Relaxed structures from a DFT study of the gas-phase reaction CH3CH2OH + Si(OCH3)(OSiH3)3 → CH3OH + Si(OSiH3)3(OCH2CH3); second reactant: a molecular model of a methoxy group, surface modeled: silica

They can include metastable forms and fragments. Learned potentials proposed many of the starting structures.

A free molecule (2 C, 6 H and 1 O atoms, singlet), relaxed in ωB97X-D3(BJ):
9
pbc="F F F"
C 0.001 0.458 -0.912
H 0.132 -0.123 -1.838
H 0.805 1.208 -0.854
H -0.961 0.99 -0.965
C 0.037 -0.453 0.3
H -0.766 -1.213 0.228
H 1.002 -0.995 0.34
O -0.136 0.35 1.464
H -0.114 -0.223 2.238

A free molecule (2 C, 14 H, 4 O and 4 Si atoms, singlet), relaxed in ωB97X-D3(BJ):
24
pbc="F F F"
C 0.306 -0.831 2.475
H 0.527 -1.592 1.71
H 0.053 -1.354 3.412
H 1.217 -0.237 2.644
C -0.846 0.064 2.047
H -1.752 -0.535 1.855
H -1.088 0.789 2.84
O -0.533 0.829 0.884
Si -0.286 0.201 -0.596
O 1.213 -0.406 -0.778
Si 2.735 0.198 -0.628
H 3.535 -0.225 -1.803
H 2.691 1.681 -0.554
H 3.354 -0.339 0.61
O -1.315 -1.024 -0.868
Si -1.131 -2.594 -1.323
H -2.486 -3.184 -1.448
H -0.363 -3.337 -0.29
H -0.421 -2.684 -2.623
O -0.504 1.416 -1.641
Si -1.096 2.947 -1.501
H -1.198 3.509 -2.869
H -2.438 2.93 -0.868
H -0.174 3.781 -0.689

The products' complex (3 C, 18 H, 5 O and 4 Si atoms, singlet), relaxed in ωB97X-D3(BJ):
30
pbc="F F F"
C -0.528 -0.672 2.807
H -0.878 -0.964 3.81
H 0.178 0.165 2.914
H 0.016 -1.527 2.376
C -1.709 -0.275 1.936
H -2.277 0.546 2.403
H -2.399 -1.125 1.805
O -1.3 0.199 0.651
H -0.296 1.911 0.223
C 0.838 3.371 -0.507
H 1.673 3.407 -1.222
H 0.024 4.011 -0.889
H 1.189 3.769 0.461
O 0.436 2.016 -0.403
Si -0.596 -0.764 -0.475
O 1.002 -0.912 -0.244
Si 2.403 -0.096 0.01
H 2.343 0.72 1.247
H 3.446 -1.14 0.198
H 2.784 0.738 -1.154
O -0.935 -0.172 -1.932
Si -0.679 1.086 -2.952
H 0.764 1.381 -3.12
H -1.411 2.301 -2.514
H -1.229 0.666 -4.268
O -1.223 -2.256 -0.333
Si -0.552 -3.752 -0.234
H -1.656 -4.742 -0.251
H 0.361 -3.999 -1.379
H 0.209 -3.89 1.036

The reactants' complex (3 C, 18 H, 5 O and 4 Si atoms, singlet), relaxed in ωB97X-D3(BJ):
30
pbc="F F F"
C 1.956 1.782 2.687
H 1.663 2.718 2.188
H 2.754 1.31 2.094
H 2.359 2.026 3.682
C 0.766 0.85 2.811
H 1.059 -0.081 3.332
H -0.034 1.327 3.407
O 0.288 0.548 1.503
H -0.538 0.046 1.547
C -2.999 -0.499 0.013
H -3.024 0.58 -0.216
H -3.495 -1.049 -0.803
H -3.55 -0.679 0.947
O -1.661 -0.952 0.189
Si -0.594 -0.895 -1.056
O 0.74 -1.666 -0.595
Si 1.678 -2.029 0.702
H 2.357 -3.312 0.388
H 2.71 -0.991 0.928
H 0.858 -2.218 1.924
O -0.294 0.635 -1.496
Si 0.77 1.858 -1.211
H 2.052 1.343 -0.676
H 1.025 2.506 -2.524
H 0.179 2.864 -0.299
O -1.254 -1.63 -2.345
Si -1.403 -1.189 -3.923
H -2.393 -0.09 -4.055
H -0.096 -0.741 -4.467
H -1.878 -2.374 -4.677
